Relaxed surfaces of Sc10In3Te3 (P-62m)

Miller indices refer to the conventional cell with roughly a = 8.5 Å, c = 6.0 Å. A slab's termination, or an adsorbate's site, needn't be the most stable one. Unless it was free, the lattice is the bulk crystal's, which may come from another functional.

A (0001) slab with Sc3Te3 beyond the crystal's formula (In6Sc23Te9), relaxed in r2SCAN+rVV10:
38
Lattice="8.427 0 0 -4.2135 7.298 0 0 0 26.8102" pbc="T T F"
Te 3.274 0 7.319
Te -1.637 2.835 7.319
Te 2.576 4.463 7.319
Sc 6.406 0 7.717
Sc 1.011 1.751 7.717
Sc -3.203 5.547 7.717
Sc 4.213 2.433 8.787
Sc 0 4.865 8.787
In 5.126 0 10.421
In 1.651 2.859 10.421
In -2.563 4.439 10.421
Sc 2.043 0 10.452
Sc -1.022 1.77 10.452
Sc 3.192 5.528 10.452
Sc 4.213 2.433 11.871
Sc 0 4.865 11.871
Te 3.289 0 13.405
Sc 6.388 0 13.405
Sc 1.02 1.766 13.405
Te -1.644 2.848 13.405
Te 2.569 4.45 13.405
Sc -3.194 5.532 13.405
Sc 4.213 2.433 14.939
Sc 0 4.865 14.939
Sc 2.043 0 16.358
In 5.126 0 16.389
Sc -1.022 1.77 16.358
In 1.651 2.859 16.389
In -2.563 4.439 16.389
Sc 3.192 5.528 16.358
Sc 4.213 2.433 18.024
Sc 0 4.865 18.024
Sc 6.406 0 19.093
Sc 1.011 1.751 19.093
Sc -3.203 5.547 19.093
Te 3.274 0 19.491
Te -1.637 2.835 19.491
Te 2.576 4.463 19.491

A (0001) slab with Sc4Te6 beyond the crystal's formula (In12Sc44Te18, net moment 7.4 μB), relaxed in r2SCAN+rVV10:
74
Lattice="8.427 0 0 0 14.5959 0 0 0 26.8102" pbc="T T F"
Te 6.795 2.87 7.287
Te 2.585 4.506 7.265
Te 7.457 7.281 7.326
Te 2.509 10.14 7.333
Te 6.851 11.852 7.341
Te 3.348 14.585 7.309
Sc 6.447 0.045 7.716
Sc 0.98 1.636 7.733
Sc 5.281 5.469 7.741
Sc 2.041 7.327 7.71
Sc 1.045 12.888 7.689
Sc 4.277 12.077 8.743
Sc 4.202 2.46 8.791
Sc 0.012 4.874 8.795
Sc 8.343 9.724 8.759
In 1.657 2.863 10.424
In 5.869 4.439 10.449
Sc 3.194 5.553 10.413
In 0.899 7.311 10.45
Sc 6.236 7.304 10.425
Sc 3.199 9.053 10.396
In 5.866 10.167 10.443
In 1.657 11.728 10.406
In 5.125 14.588 10.412
Sc 7.417 1.752 10.484
Sc 7.43 12.853 10.453
Sc 2.039 14.59 10.465
Sc 4.218 2.418 11.887
Sc 0.005 4.867 11.887
Sc 8.425 9.749 11.87
Sc 4.204 12.163 11.859
Sc 1.03 1.768 13.405
Te 6.792 2.84 13.405
Te 2.579 4.453 13.405
Sc 5.238 5.537 13.405
Sc 2.187 7.301 13.405
Te 7.502 7.315 13.405
Sc 5.215 9.049 13.405
Te 2.567 10.154 13.405
Te 6.759 11.73 13.405
Sc 0.997 12.835 13.405
Te 3.284 14.581 13.405
Sc 6.39 14.584 13.405
Sc 4.218 2.418 14.923
Sc 0.005 4.867 14.924
Sc 8.425 9.749 14.94
Sc 4.204 12.163 14.952
Sc 7.417 1.752 16.326
Sc 2.039 14.59 16.345
In 1.657 2.863 16.386
In 5.869 4.439 16.361
Sc 3.194 5.553 16.397
In 0.899 7.311 16.361
Sc 6.236 7.304 16.385
Sc 3.199 9.053 16.414
In 5.866 10.167 16.367
In 1.657 11.728 16.404
Sc 7.43 12.853 16.357
In 5.125 14.588 16.399
Sc 4.202 2.46 18.019
Sc 0.012 4.874 18.015
Sc 8.343 9.724 18.052
Sc 4.277 12.077 18.067
Sc 6.447 0.045 19.094
Sc 0.98 1.636 19.077
Sc 5.281 5.469 19.069
Sc 2.041 7.327 19.1
Sc 1.045 12.888 19.122
Te 6.795 2.87 19.523
Te 2.585 4.506 19.545
Te 7.457 7.281 19.484
Te 2.509 10.14 19.477
Te 6.851 11.852 19.47
Te 3.348 14.585 19.501

A (0001) slab with Sc2Te6 beyond the crystal's formula (In12Sc42Te18, net moment 2.9 μB), relaxed in r2SCAN+rVV10:
72
Lattice="8.427 0 0 0 14.5959 0 0 0 26.8102" pbc="T T F"
Te 6.868 2.767 7.338
Te 6.868 11.832 7.338
Te 3.394 0.001 7.352
Te 2.518 4.487 7.364
Te 7.464 7.299 7.416
Te 2.518 10.111 7.364
Sc 6.468 0.001 7.71
Sc 1.059 1.681 7.7
Sc 1.957 7.299 7.661
Sc 1.06 12.917 7.7
Sc 4.278 2.543 8.743
Sc 4.278 12.055 8.743
Sc 8.335 4.872 8.762
Sc 8.335 9.726 8.762
In 5.123 0.001 10.4
In 1.654 2.86 10.417
Sc 3.172 5.513 10.425
Sc 6.284 7.299 10.361
Sc 3.172 9.085 10.425
In 1.654 11.738 10.417
Sc 2.036 0.001 10.459
Sc 7.424 1.748 10.465
In 5.86 4.446 10.453
In 0.92 7.299 10.452
In 5.86 10.152 10.453
Sc 7.424 12.85 10.465
Sc 4.208 2.421 11.861
Sc 0.004 4.865 11.873
Sc 0.004 9.734 11.873
Sc 4.208 12.178 11.861
Te 3.286 0.001 13.405
Sc 6.395 0.001 13.405
Sc 1.002 1.756 13.405
Te 6.766 2.869 13.405
Te 2.571 4.437 13.405
Sc 5.219 5.552 13.405
Sc 2.204 7.299 13.405
Te 7.507 7.299 13.405
Sc 5.219 9.046 13.405
Te 2.571 10.161 13.405
Te 6.766 11.729 13.405
Sc 1.002 12.842 13.405
Sc 4.208 2.421 14.95
Sc 0.004 4.865 14.938
Sc 0.004 9.734 14.938
Sc 4.208 12.178 14.95
Sc 7.424 1.748 16.345
Sc 7.424 12.85 16.345
Sc 2.036 0.001 16.351
In 5.123 0.001 16.41
In 1.654 2.86 16.393
In 5.86 4.446 16.357
Sc 3.172 5.513 16.385
In 0.92 7.299 16.358
Sc 6.284 7.299 16.449
Sc 3.172 9.085 16.385
In 5.86 10.152 16.357
In 1.654 11.738 16.393
Sc 8.335 4.872 18.049
Sc 8.335 9.726 18.048
Sc 4.278 2.543 18.067
Sc 4.278 12.055 18.067
Sc 6.468 0.001 19.1
Sc 1.059 1.681 19.11
Sc 1.957 7.299 19.15
Sc 1.06 12.917 19.11
Te 2.518 4.487 19.446
Te 7.464 7.299 19.395
Te 2.518 10.111 19.446
Te 3.394 0.001 19.458
Te 6.868 2.767 19.472
Te 6.868 11.832 19.472

A (0001) slab with InSc14Te9 beyond the crystal's formula (In10Sc44Te18, net moment 11.1 μB), relaxed in r2SCAN+rVV10:
72
Lattice="8.427 0 0 0 14.5959 0 0 0 26.8102" pbc="T T F"
Te 3.324 0.08 7.191
Te 6.838 2.79 7.374
Te 2.533 4.513 7.369
Te 6.88 11.684 7.446
Te 3.269 9.516 7.602
Sc 1.078 1.84 7.691
Te 6.932 7.418 7.709
Sc 6.411 14.57 7.673
Sc 0.873 13.203 7.779
Sc 4.151 6.829 8.192
Sc 0.444 9.516 8.615
Sc 4.087 12.181 8.63
Sc 4.233 2.513 8.781
Sc 8.344 4.95 8.792
Sc 5.818 9.784 9.442
In 1.647 11.658 10.313
Sc 7.419 1.66 10.398
In 1.639 2.831 10.447
Sc 7.336 12.717 10.373
In 5.082 14.552 10.369
In 5.85 4.353 10.484
In 0.954 7.163 10.488
Sc 2.011 14.559 10.466
Sc 3.238 8.87 10.638
Sc 6.191 7.151 10.716
Sc 3.21 5.438 10.848
Sc 8.304 9.639 11.701
Sc 4.301 11.895 11.675
Sc 4.166 2.362 11.921
Sc 0.008 4.778 11.955
Te 6.759 11.604 13.212
Sc 1.014 12.712 13.243
Te 3.32 14.476 13.336
Sc 6.387 14.478 13.273
Sc 1.008 1.643 13.394
Te 6.745 2.756 13.413
Sc 5.221 8.941 13.416
Te 2.532 10.053 13.397
Sc 2.174 7.18 13.537
Te 7.534 7.178 13.474
Te 2.545 4.306 13.598
Sc 5.228 5.414 13.567
Sc 8.379 9.66 14.889
Sc 4.221 12.076 14.855
Sc 4.091 2.341 15.11
Sc 0.088 4.597 15.135
Sc 7.423 12.736 15.962
Sc 1.978 14.449 16.094
Sc 7.451 1.572 16.173
Sc 6.224 7.261 16.345
In 1.637 11.651 16.326
In 5.167 14.461 16.322
Sc 3.123 5.419 16.437
In 0.868 7.254 16.441
Sc 3.206 8.958 16.412
In 5.852 10.129 16.363
In 5.86 4.36 16.497
Sc 1.605 2.486 17.368
Sc 0.019 9.811 18.03
Sc 4.131 12.248 18.018
Sc 4.657 2.218 18.195
Sc 8.3 4.883 18.181
Sc 8.365 14.127 18.618
Sc 5.086 5.905 19.031
Te 2.719 0.12 19.102
Sc 2.197 7.272 19.137
Sc 5.292 9.138 19.119
Te 7.483 2.218 19.208
Te 2.667 4.386 19.365
Te 2.625 10.087 19.436
Te 6.746 11.811 19.441
Te 7.538 7.378 19.619

A (0001) slab with Te6 beyond the crystal's formula (In12Sc40Te18, net moment 5.3 μB), relaxed in r2SCAN+rVV10:
70
Lattice="8.427 0 0 0 14.5959 0 0 0 26.8102" pbc="T T F"
Te 3.371 0.001 7.363
Te 6.879 2.793 7.401
Te 2.506 4.382 7.446
Te 2.506 10.217 7.446
Te 6.879 11.805 7.399
Te 6.965 7.3 7.633
Sc 6.535 0.001 7.726
Sc 1.083 1.759 7.672
Sc 1.082 12.84 7.672
Sc 8.356 5.029 8.684
Sc 8.356 9.571 8.684
Sc 4.283 2.515 8.755
Sc 4.284 12.084 8.755
Sc 2.019 0.002 10.443
In 5.121 0.002 10.404
In 1.641 2.845 10.421
Sc 3.145 5.421 10.394
In 0.978 7.3 10.437
Sc 3.146 9.178 10.394
In 1.641 11.754 10.421
Sc 7.419 1.754 10.465
In 5.87 4.44 10.467
Sc 6.323 7.3 10.476
In 5.87 10.159 10.466
Sc 7.419 12.846 10.466
Sc 4.2 2.41 11.86
Sc 0.026 4.855 11.855
Sc 0.026 9.744 11.855
Sc 4.199 12.189 11.86
Te 3.276 0.002 13.405
Sc 6.385 0.002 13.405
Sc 0.982 1.743 13.405
Te 6.76 2.881 13.405
Te 2.582 4.435 13.405
Sc 5.245 5.555 13.405
Sc 2.251 7.3 13.405
Te 7.57 7.3 13.405
Sc 5.245 9.044 13.405
Te 2.582 10.164 13.405
Te 6.76 11.718 13.405
Sc 0.982 12.856 13.405
Sc 4.2 2.41 14.95
Sc 4.199 12.189 14.95
Sc 0.026 4.855 14.955
Sc 0.026 9.744 14.955
Sc 7.419 1.754 16.345
In 5.87 4.44 16.344
Sc 6.323 7.3 16.334
In 5.87 10.159 16.344
Sc 7.419 12.846 16.344
Sc 2.019 0.002 16.367
In 5.121 0.002 16.406
In 1.641 2.845 16.389
Sc 3.145 5.421 16.416
In 0.978 7.3 16.373
Sc 3.146 9.178 16.416
In 1.641 11.754 16.389
Sc 4.283 2.515 18.055
Sc 8.356 5.029 18.126
Sc 8.356 9.571 18.126
Sc 4.284 12.084 18.055
Sc 6.535 0.001 19.085
Sc 1.083 1.759 19.138
Sc 1.082 12.84 19.138
Te 6.965 7.3 19.177
Te 3.371 0.001 19.447
Te 6.879 2.793 19.41
Te 2.506 4.382 19.364
Te 2.506 10.217 19.364
Te 6.879 11.805 19.412

A (0001) slab with In2Sc26Te12 beyond the crystal's formula (In8Sc46Te18, net moment 14 μB), relaxed in r2SCAN+rVV10:
72
Lattice="8.427 0 0 0 14.5959 0 0 0 26.8102" pbc="T T F"
Te 3.286 0.104 7.245
Te 6.748 2.722 7.204
Te 6.813 11.723 7.428
Sc 1.03 1.861 7.71
Te 2.412 4.76 7.677
Te 3.341 9.349 7.665
Sc 6.328 14.559 7.667
Te 7.261 7.442 7.79
Sc 0.83 13.251 7.839
Sc 4.42 6.774 8.301
Sc 0.544 9.927 8.46
Sc 4.04 12.131 8.604
Sc 4.236 2.561 8.804
Sc 8.082 4.697 8.822
Sc 5.924 9.749 9.449
Sc 1.043 7.176 9.738
Sc 7.421 1.647 10.389
In 1.686 11.734 10.369
Sc 7.345 12.748 10.381
In 5.082 14.555 10.368
Sc 2.044 0.014 10.478
In 1.626 2.844 10.465
In 5.814 4.346 10.569
Sc 3.341 8.796 10.665
Sc 3.194 5.437 10.842
Sc 6.3 7.131 10.769
Sc 0.091 9.518 11.683
Sc 4.315 11.92 11.698
Sc 4.154 2.35 11.936
Sc 0.084 4.898 11.911
Te 6.816 11.575 13.158
Sc 1.057 12.721 13.252
Sc 6.421 14.481 13.319
Sc 1.057 1.641 13.383
Te 6.812 2.768 13.38
Sc 5.27 8.939 13.427
Te 2.599 10.066 13.43
Te 3.375 14.488 13.352
Sc 2.208 7.183 13.491
Te 7.589 7.19 13.458
Sc 5.27 5.423 13.558
Te 2.602 4.277 13.652
Sc 8.368 9.648 14.875
Sc 4.297 12.196 14.899
Sc 4.305 2.22 15.127
Sc 0.101 4.622 15.112
Sc 7.408 12.735 15.968
Sc 2.086 14.429 16.042
Sc 7.555 1.498 16.145
In 1.601 11.644 16.241
Sc 6.258 7.312 16.333
In 5.84 10.142 16.345
In 5.9 4.436 16.441
Sc 3.131 5.45 16.429
In 0.869 7.257 16.443
Sc 3.207 8.945 16.421
Sc 5.257 14.474 17.073
Sc 1.711 2.451 17.361
Sc 0.023 9.859 18.007
Sc 3.869 11.995 17.988
Sc 8.253 4.833 18.206
Sc 4.758 2.629 18.351
Sc 0.207 14.072 18.51
Te 3.047 0.144 19.021
Sc 5.044 5.953 18.971
Te 7.555 2.051 19.145
Sc 2.114 7.262 19.143
Sc 5.243 9.159 19.1
Te 6.626 12.058 19.133
Te 2.599 4.425 19.383
Te 7.5 7.402 19.565
Te 2.535 10.02 19.607
